Relaxed surfaces of CoGa4 (R-3m)

Miller indices refer to the conventional cell with roughly a = 4.0 Å, c = 18.9 Å. A slab's termination, or an adsorbate's site, needn't be the most stable one. Unless it was free, the lattice is the bulk crystal's, which may come from another functional.

A (10-11) slab (3 Co and 12 Ga atoms), relaxed in RPBE with the first 5 atoms held:
15
Lattice="4.0151 0 0 -2.0075 6.4826 0 0 0 23.4206" pbc="T T F"
Ga 0 1.178 10.431
Ga 2.008 3.039 11.271
Co 2.008 0.622 11.71
Ga 0 4.687 12.15
Ga 0 0.065 12.989
Ga 2.008 0.553 7.018
Ga 2.008 4.443 8.05
Ga 0 2.686 8.105
Co 0 0.311 8.175
Ga 0 5.962 9.553
Ga 2.008 1.764 13.867
Co 0 0.932 15.246
Ga 2.008 5.04 15.316
Ga 0 3.283 15.371
Ga 2.008 0.691 16.402

A (10-11) slab with N added as an adsorbate (6 Co, 24 Ga and 1 N atoms), relaxed in RPBE with the first 20 atoms held:
31
Lattice="2.0075 6.4826 0 -8.0301 0 0 0 0 23.4206" pbc="T T F"
Ga -6.023 0.553 5.768
Ga -2.008 0.553 5.768
Ga -6.023 4.443 6.8
Ga -2.008 4.443 6.8
Co -4.015 0.311 6.925
Co 0 0.311 6.925
Ga -4.015 2.686 6.855
Ga 0 2.686 6.855
Ga -4.015 5.962 8.303
Ga 0 5.962 8.303
Ga -4.015 1.178 9.181
Ga 0 1.178 9.181
Ga -6.023 3.039 10.021
Ga -2.008 3.039 10.021
Co -6.023 0.622 10.46
Co -2.008 0.622 10.46
Ga -4.015 4.687 10.9
Ga 0 4.687 10.9
Ga -4.015 0.065 11.739
Ga 0 0.065 11.739
Ga -5.911 1.726 12.665
Ga -2.128 1.736 12.669
Ga -0.025 3.587 13.298
Co 0.002 1.261 13.748
Ga -6.005 5.018 14.139
Ga -2.072 5.112 14.055
Co -4.032 1 14.176
Ga -3.98 3.363 14.246
N -0.023 0.196 15.299
Ga -1.991 0.624 15.322
Ga -6.071 0.659 15.346

A (10-11) slab with N added as an adsorbate (6 Co, 24 Ga and 1 N atoms), relaxed in RPBE with the first 20 atoms held:
31
Lattice="2.0075 6.4826 0 -8.0301 0 0 0 0 23.4206" pbc="T T F"
Ga -6.023 0.553 5.768
Ga -2.008 0.553 5.768
Ga -6.023 4.443 6.8
Ga -2.008 4.443 6.8
Co -4.015 0.311 6.925
Co 0 0.311 6.925
Ga -4.015 2.686 6.855
Ga 0 2.686 6.855
Ga -4.015 5.962 8.303
Ga 0 5.962 8.303
Ga -4.015 1.178 9.181
Ga 0 1.178 9.181
Ga -6.023 3.039 10.021
Ga -2.008 3.039 10.021
Co -6.023 0.622 10.46
Co -2.008 0.622 10.46
Ga -4.015 4.687 10.9
Ga 0 4.687 10.9
Ga -4.015 0.065 11.739
Ga 0 0.065 11.739
Ga -6.079 1.687 12.616
Ga -1.892 1.795 12.689
Ga -3.98 3.445 13.303
Co -3.941 1.129 13.878
Co 0.002 1.023 14.068
Ga -5.415 5.275 14.267
Ga -2.412 5.317 14.384
Ga -0.203 3.095 14.939
Ga 0.048 6.451 14.91
Ga -5.882 1.296 15.248
N -0.811 4.783 15.355

A (10-11) slab (6 Co and 24 Ga atoms), relaxed in RPBE with the first 20 atoms held:
30
Lattice="2.0075 6.4826 0 -8.0301 0 0 0 0 23.4206" pbc="T T F"
Ga -6.023 0.553 5.768
Ga -2.008 0.553 5.768
Ga -6.023 4.443 6.8
Ga -2.008 4.443 6.8
Co -4.015 0.311 6.925
Co 0 0.311 6.925
Ga -4.015 2.686 6.855
Ga 0 2.686 6.855
Ga -4.015 5.962 8.303
Ga 0 5.962 8.303
Ga -4.015 1.178 9.181
Ga 0 1.178 9.181
Ga -6.023 3.039 10.021
Ga -2.008 3.039 10.021
Co -6.023 0.622 10.46
Co -2.008 0.622 10.46
Ga -4.015 4.687 10.9
Ga 0 4.687 10.9
Ga -4.015 0.065 11.739
Ga 0 0.065 11.739
Ga -6.027 1.779 12.608
Ga -2.009 1.778 12.609
Co -4.016 0.963 13.992
Co -0.002 0.957 13.991
Ga -4.014 3.315 14.1
Ga -0.005 3.307 14.104
Ga -6.026 5.067 14.085
Ga -2.003 5.072 14.094
Ga -6.023 0.721 15.149
Ga -2.009 0.723 15.154

A (1 1 -2 15) slab (20 Co and 80 Ga atoms), relaxed in r2SCAN+rVV10 with the first 34 atoms held:
100
Lattice="12.8471 0 0 -5.9112 12.1375 0 0 0 24.6287" pbc="T T F"
Ga -1.321 5.613 10.612
Ga -4.277 11.682 10.612
Ga 3.371 1.642 10.877
Ga 0.415 7.71 10.877
Ga 5.137 3.753 11.196
Ga 2.182 9.822 11.196
Co 1.025 1.75 11.268
Ga 6.804 5.816 11.34
Co -1.931 7.819 11.268
Ga 3.848 11.885 11.34
Ga 11.526 1.859 11.658
Ga 8.571 7.928 11.658
Ga 0.415 3.956 11.924
Ga -2.541 10.025 11.924
Ga 5.137 -0.001 12.243
Ga 2.182 6.068 12.243
Co -1.931 4.065 12.314
Co -4.886 10.134 12.314
Ga 6.804 2.062 12.386
Ga 3.848 8.131 12.386
Ga 8.571 4.174 12.705
Ga 5.615 10.243 12.705
Ga 0.415 0.202 12.97
Ga -2.541 6.271 12.97
Ga 2.182 2.314 13.289
Ga -0.774 8.383 13.289
Co 10.916 0.311 13.361
Ga 3.848 4.377 13.433
Co 7.961 6.38 13.361
Ga 0.893 10.446 13.433
Ga 8.571 0.42 13.752
Ga 5.615 6.489 13.752
Ga 10.307 2.517 14.017
Ga 7.351 8.586 14.017
Ga 1.135 10.834 7.387
Ga 9.314 1.059 7.788
Ga 6.007 8.483 7.771
Ga 2.332 1.498 7.971
Ga 8.352 9.076 7.985
Ga 11.14 2.715 8.065
Ga -0.609 7.403 8.115
Co 7.062 0.832 8.166
Ga -0.362 4.796 8.246
Co 4.263 7.081 8.249
Ga -3.194 11.112 8.207
Ga 4.772 0.848 8.255
Ga 5.767 5.35 8.398
Ga 6.348 2.945 8.508
Ga 3.424 9.277 8.462
Ga 1.964 7.145 8.636
Ga 5.154 11.299 9.045
Co 4.015 3.068 9.14
Co 1.013 9.218 9.056
Ga -0.053 1.093 9.205
Ga 8.237 5.182 9.229
Ga -3.137 7.296 9.201
Co 2.799 11.349 9.345
Ga 1.614 3.344 9.592
Ga 3.367 5.279 9.562
Ga -1.317 9.455 9.595
Ga 0.45 11.504 9.947
Co 1.01 5.529 10.096
Ga 8.057 1.55 10.186
Co -1.886 11.629 10.168
Ga 9.821 3.47 10.272
Ga 5.157 7.542 10.298
Ga 6.837 9.626 10.266
Ga 0.873 6.656 14.33
Ga 3.884 0.512 14.442
Ga -0.807 4.573 14.362
Ga -3.791 10.729 14.357
Co 7.916 2.57 14.46
Co 5.019 8.67 14.532
Ga 5.58 2.695 14.682
Ga 7.347 4.743 15.034
Ga 4.416 10.855 15.036
Ga 2.663 8.92 15.066
Co 3.231 2.85 15.284
Ga 11.994 0.969 15.424
Ga 9.167 6.903 15.428
Ga -2.207 9.017 15.399
Co 2.015 11.131 15.489
Ga 0.876 2.9 15.584
Co 5.017 4.981 15.573
Ga 4.066 7.054 15.992
Ga -0.318 11.254 16.121
Ga 2.606 4.922 16.166
Ga 0.263 8.849 16.23
Ga 7.169 1.213 16.374
Ga 9.224 3.087 16.421
Co 1.767 7.118 16.379
Ga 6.392 9.403 16.383
Co 4.88 1.229 16.463
Ga 6.639 6.796 16.514
Ga -2.322 5.123 16.643
Ga -5.11 11.484 16.564
Ga 9.609 0.564 16.658
Ga 2.627 1.003 16.841
Ga 0.023 5.716 16.858
Ga 4.895 3.365 17.242

A (1 2 -3 11) slab (11 Co and 44 Ga atoms), relaxed in r2SCAN+rVV10 with the first 23 atoms held:
55
Lattice="8.5976 0 0 -4.1812 9.3174 0 0 0 27.0909" pbc="T T F"
Ga 5.74 2.984 11.38
Co -1.119 4.605 11.508
Ga 0.62 6.226 11.637
Ga 8.325 0.129 11.932
Ga 3.1 3.421 12.103
Ga -1.974 6.641 12.398
Co -0.235 8.262 12.527
Ga 5.685 0.566 12.656
Ga 0.61 3.786 12.951
Ga 3.984 7.077 13.121
Ga 3.09 0.98 13.417
Co 4.829 2.601 13.545
Ga 6.568 4.222 13.674
Ga 1.494 7.443 13.97
Ga 0.45 1.417 14.14
Ga 3.974 4.637 14.435
Co 5.713 6.258 14.564
Ga -1.146 7.879 14.693
Ga 6.558 1.782 14.988
Ga 1.334 5.073 15.158
Ga 4.857 8.293 15.454
Co 2.179 0.597 15.583
Ga 3.918 2.218 15.711
Ga 1.714 5.367 7.452
Ga 0.74 3.063 8.015
Ga 0.182 0.677 8.953
Ga 3.469 4.216 9.074
Ga 3.056 8.152 9.125
Ga 4.765 1.762 9.299
Ga -0.389 5.232 9.28
Co 1.623 6.467 9.442
Ga 2.304 1.931 9.893
Ga 5.659 5.316 10.119
Co 6.651 0.933 10.377
Ga 0.807 8.521 10.383
Ga -0.375 2.639 10.531
Co 1.468 4.145 10.636
Ga 3.294 6.011 10.982
Ga -2.024 9.073 11.209
Ga -1.096 5.447 15.882
Ga 2.184 8.509 16.108
Co -0.407 1.058 16.455
Ga 1.436 2.563 16.56
Co 3.008 4.27 16.713
Ga 4.67 5.999 16.708
Ga -0.182 9.204 16.972
Ga -1.244 3.272 17.198
Co 3.855 8.052 17.649
Ga 4.893 3.441 17.792
Ga -2.731 9.288 17.811
Ga 6.19 0.986 18.017
Ga 2.421 6.368 17.966
Ga 0.879 4.525 18.138
Ga 0.321 2.14 19.076
Ga 3.764 9.153 19.639

A (10-11) slab (5 Co and 20 Ga atoms), relaxed in r2SCAN+rVV10:
25
Lattice="3.8972 0 0 -1.9486 6.3044 0 0 0 29.7951" pbc="T T F"
Ga 1.948 0.833 7.064
Ga 1.948 4.514 7.973
Ga -0.001 2.824 8.097
Co -0.001 0.497 8.162
Ga -0.001 5.949 9.45
Ga -0.001 1.352 10.358
Ga 1.948 3.056 11.28
Co 1.948 0.693 11.592
Ga 0 4.634 11.861
Ga 0 0.091 12.787
Ga 1.948 1.795 13.697
Ga 0 3.581 14.465
Co 0 1.205 14.898
Ga 1.949 5.132 15.33
Ga 1.949 0.614 16.098
Ga 0 2.318 17.008
Ga 1.949 4.08 17.934
Co 1.949 1.717 18.203
Ga 0 5.657 18.515
Ga 0.001 1.058 19.437
Ga 1.949 2.765 20.345
Co 0.001 1.913 21.633
Ga 1.95 5.889 21.698
Ga 0.001 4.2 21.822
Ga 1.95 1.576 22.731

A (12-38) slab (10 Co and 40 Ga atoms), relaxed in r2SCAN+rVV10 with the first 15 atoms held:
50
Lattice="7.6636 0 0 3.6998 9.5188 0 0 0 25.2725" pbc="T T F"
Ga 5.449 3.865 11.517
Co 5.418 6.245 11.518
Ga 5.387 8.626 11.519
Ga 9.16 8.601 11.484
Ga 1.676 3.889 11.551
Ga 3.478 2.246 12.603
Ga 7.368 2.271 12.637
Ga 3.467 7.028 12.635
Co 11.1 9.409 12.636
Ga 7.357 7.053 12.67
Ga 9.16 5.41 13.721
Ga 1.676 0.698 13.788
Ga 5.449 0.673 13.754
Co 5.418 3.054 13.755
Ga 5.387 5.434 13.756
Ga 5.377 5.442 7.229
Ga 2.647 6.023 7.387
Ga 7.44 1.294 7.761
Ga 7.477 3.816 7.9
Ga 7.051 8.495 7.867
Co 7.445 6.171 8.027
Ga 3.46 8.344 8.284
Ga 3.741 3.813 8.376
Co 1.668 0.016 9.122
Ga 1.8 2.328 9.164
Co 9.328 4.704 9.197
Ga 5.503 7.084 9.322
Ga 5.432 2.195 9.35
Ga 9.089 7.234 9.374
Ga 3.627 0.65 10.33
Co 7.44 3.085 10.327
Ga 7.288 5.438 10.328
Ga 3.46 5.576 10.427
Ga 7.481 0.722 10.479
Ga 3.399 3.768 14.737
Ga 7.398 3.823 14.838
Ga 10.953 8.551 14.798
Ga 7.235 8.505 14.867
Co 3.396 6.135 15.052
Ga 5.269 7.356 15.914
Ga 5.429 2.354 16.048
Co 9.084 9.5 16.025
Ga 1.407 2.298 16.097
Ga 9.247 7.225 16.195
Ga 7.187 5.74 16.613
Ga 3.361 0.745 16.882
Ga 7.402 0.674 16.886
Ga 4.772 4.982 16.89
Co 3.423 3.097 16.979
Ga 1.962 4.867 16.971

A (21-34) slab (9 Co and 36 Ga atoms), relaxed in r2SCAN+rVV10 with the first 19 atoms held:
45
Lattice="6.5987 0 0 2.3017 10.0509 0 0 0 25.1294" pbc="T T F"
Ga 2.265 2.503 10.719
Ga 1.187 5.017 10.72
Ga 6.648 7.544 10.738
Ga 5.705 10.027 10.701
Co 1.151 0.492 11.334
Ga 4.554 3.49 11.931
Ga 3.416 6.018 11.949
Ga 5.497 1.008 11.968
Ga 2.338 8.531 11.95
Co 2.302 4.006 12.565
Ga 1.187 1.995 13.18
Ga 6.648 4.522 13.198
Ga 5.705 7.005 13.161
Ga 4.567 9.532 13.179
Co 3.453 7.521 13.795
Ga 4.554 0.468 14.392
Ga 3.416 2.996 14.409
Ga 2.338 5.509 14.411
Ga 7.799 8.036 14.429
Ga 5.839 2.625 7.308
Co 6.482 0.305 7.738
Ga 1.972 1.254 7.793
Ga 3.446 3.396 8.238
Ga 1.675 5.609 8.215
Ga 7.892 8.211 8.164
Ga 4.269 0.484 8.292
Co 1.139 3.424 8.714
Ga 5.565 4.26 9.434
Ga 3.365 9.136 9.436
Ga 4.545 6.586 9.597
Ga 6.478 1.606 9.705
Co 2.294 7.066 10.015
Co 2.31 0.947 15.115
Ga 4.724 6.407 15.425
Ga 6.657 1.426 15.533
Ga 5.637 3.753 15.696
Ga 3.54 8.928 15.693
Co 3.464 4.589 16.416
Ga 6.933 7.528 16.837
Ga 2.928 2.404 16.914
Ga 1.158 4.616 16.891
Ga 5.612 9.852 16.965
Ga 2.632 6.759 17.336
Co 4.72 7.708 17.391
Ga 5.363 5.388 17.821

A (12-35) slab (9 Co and 36 Ga atoms), relaxed in r2SCAN+rVV10 with the first 18 atoms held:
45
Lattice="6.5987 0 0 1.1509 10.2467 0 0 0 24.7306" pbc="T T F"
Ga 6.562 2.969 10.48
Co 5.448 0.87 10.63
Ga 5.484 9.019 10.78
Ga 3.195 4.829 11.06
Ga 1.102 0.617 11.407
Ga 6.562 6.674 11.687
Co 5.448 4.576 11.837
Ga 4.333 2.478 11.987
Ga 3.195 8.535 12.267
Ga 1.102 4.323 12.614
Ga 5.412 0.133 12.894
Co 5.448 8.282 13.044
Ga 4.333 6.184 13.194
Ga 2.044 1.994 13.474
Ga 1.102 8.029 13.821
Ga 5.412 3.839 14.1
Co 4.297 1.741 14.251
Ga 4.333 9.889 14.401
Ga 5.82 9.212 7.744
Ga 4.331 3.749 7.764
Ga 0.829 5.711 7.939
Ga 3.365 9.991 7.889
Ga 5.536 1.38 8.105
Co 6.525 3.552 8.181
Ga 2.157 3.466 8.789
Ga 4.219 7.492 8.89
Co 1.076 1.316 9.115
Co 6.575 7.47 9.258
Ga 1.281 9.404 9.386
Ga 5.522 5.283 9.605
Ga 3.288 1.25 9.866
Ga 2.147 7.013 10.144
Ga 2.108 5.847 14.749
Ga 6.582 1.579 14.869
Ga 2.999 3.512 15.311
Ga 5.388 7.617 15.333
Co 4.35 5.446 15.573
Ga 2.068 9.445 15.885
Ga 6.636 5.339 16.11
Ga 5.151 0.001 16.337
Co 4.23 9.306 16.642
Ga 0.977 2.996 16.841
Ga 3.293 7.163 16.817
Ga 5.024 3.25 16.881
Ga 2.977 1.388 17.059

A (21-37) slab (9 Co and 36 Ga atoms), relaxed in r2SCAN+rVV10:
45
Lattice="8.5976 0 0 -2.4146 8.2516 0 0 0 25.2942" pbc="T T F"
Ga 0.259 2.767 7.926
Co 0.218 0.459 8.369
Ga 2.576 0.195 8.551
Ga 3.181 4.899 8.551
Ga 4.7 7.001 8.557
Ga 4.793 2.795 8.779
Ga 6.778 1.303 9.125
Co 2.437 2.619 9.054
Ga 7.069 4.17 9.15
Ga -1.618 6.83 9.718
Ga 0.956 4.259 10.059
Co 5.213 5.193 10.119
Ga 0.68 1.509 10.445
Ga 1.096 6.75 10.462
Ga 3.396 1.174 10.837
Ga 3.496 3.772 11.072
Ga 3.559 6.521 11.333
Ga 6.124 0.851 11.647
Co -0.696 7.927 11.641
Ga 6.107 3.684 11.791
Ga 6.179 6.326 12.147
Ga 0.245 3.615 12.466
Co 4.416 2.213 12.647
Ga -0.009 0.81 12.828
Ga 0.239 6.351 13.147
Ga 2.726 0.741 13.503
Ga 2.709 3.575 13.647
Co 7.114 4.75 13.653
Ga 2.86 6.156 13.962
Ga 5.337 0.653 14.222
Ga 5.437 3.251 14.458
Ga -0.445 2.916 14.849
Ga 5.322 5.927 14.832
Ga 7.876 0.166 15.235
Co 1.205 7.484 15.175
Ga -0.562 5.847 15.576
Ga 1.764 0.255 16.145
Co 6.396 1.806 16.24
Ga 2.055 3.122 16.17
Ga 4.04 1.63 16.515
Ga 6.257 4.23 16.743
Ga 1.718 5.676 16.737
Ga 3.237 7.777 16.743
Co 0.017 3.966 16.925
Ga -0.024 1.659 17.368

A (21-37) slab (14 Co and 56 Ga atoms), relaxed in r2SCAN+rVV10:
70
Lattice="8.5976 0 0 -2.4146 8.2516 0 0 0 31.0448" pbc="T T F"
Ga 0.295 2.836 7.999
Co 0.15 0.458 8.23
Ga 2.527 0.264 8.487
Ga 4.625 7.025 8.546
Ga 2.922 5.074 8.729
Ga 4.778 2.983 8.826
Ga 6.727 1.35 9.017
Co 2.443 2.682 9.122
Ga 7.108 4.193 9.226
Ga -1.64 6.848 9.605
Co 5.215 5.226 10.122
Ga 0.653 1.407 10.325
Ga 0.892 4.117 10.381
Ga 1.113 6.706 10.355
Ga 3.435 1.197 10.783
Ga 3.497 3.833 11.13
Ga 3.593 6.588 11.326
Co -0.663 7.911 11.516
Ga 6.138 0.929 11.583
Ga 6.12 3.748 11.866
Ga 6.22 6.354 12.096
Co 4.44 2.247 12.622
Ga 0.008 0.82 12.718
Ga 0.189 3.504 12.832
Ga 0.209 6.302 13.026
Ga 2.723 0.775 13.36
Ga 2.697 3.538 13.697
Co 7.054 4.846 13.761
Ga 2.873 6.164 13.876
Ga 5.279 0.684 14.23
Ga 5.344 3.373 14.518
Ga 5.351 6.14 14.806
Co 1.145 7.439 14.911
Ga 7.891 0.513 15.129
Ga -0.728 3.295 15.416
Ga -0.568 5.96 15.629
Ga 1.825 0.49 15.916
Co 6.157 1.816 16.133
Ga 1.951 3.114 16.238
Ga 1.957 5.881 16.527
Ga 4.437 0.318 16.814
Ga 4.428 3.09 17.169
Co 0.248 4.408 17.284
Ga 4.604 5.717 17.348
Ga 6.993 0.228 17.685
Ga 7.093 2.952 18.018
Ga -1.485 5.75 18.212
Ga 1.111 0.183 18.327
Co 2.862 7.008 18.422
Ga 1.081 2.9 18.949
Ga 1.182 5.506 19.179
Ga 3.578 0.073 19.462
Co 7.965 1.343 19.529
Ga 3.709 2.666 19.719
Ga 3.804 5.421 19.915
Ga 3.866 8.057 20.262
Ga 6.189 2.548 20.69
Ga 6.41 5.138 20.664
Ga -1.949 7.847 20.72
Co 2.086 4.028 20.923
Ga 0.344 2.406 21.44
Ga 0.194 5.061 21.819
Co 4.858 6.572 21.923
Ga 0.574 7.904 22.028
Ga 2.524 6.271 22.219
Ga 4.38 4.18 22.316
Ga 2.676 2.23 22.499
Ga 7.19 0.738 22.558
Co 0.969 0.545 22.815
Ga -1.591 6.418 23.046
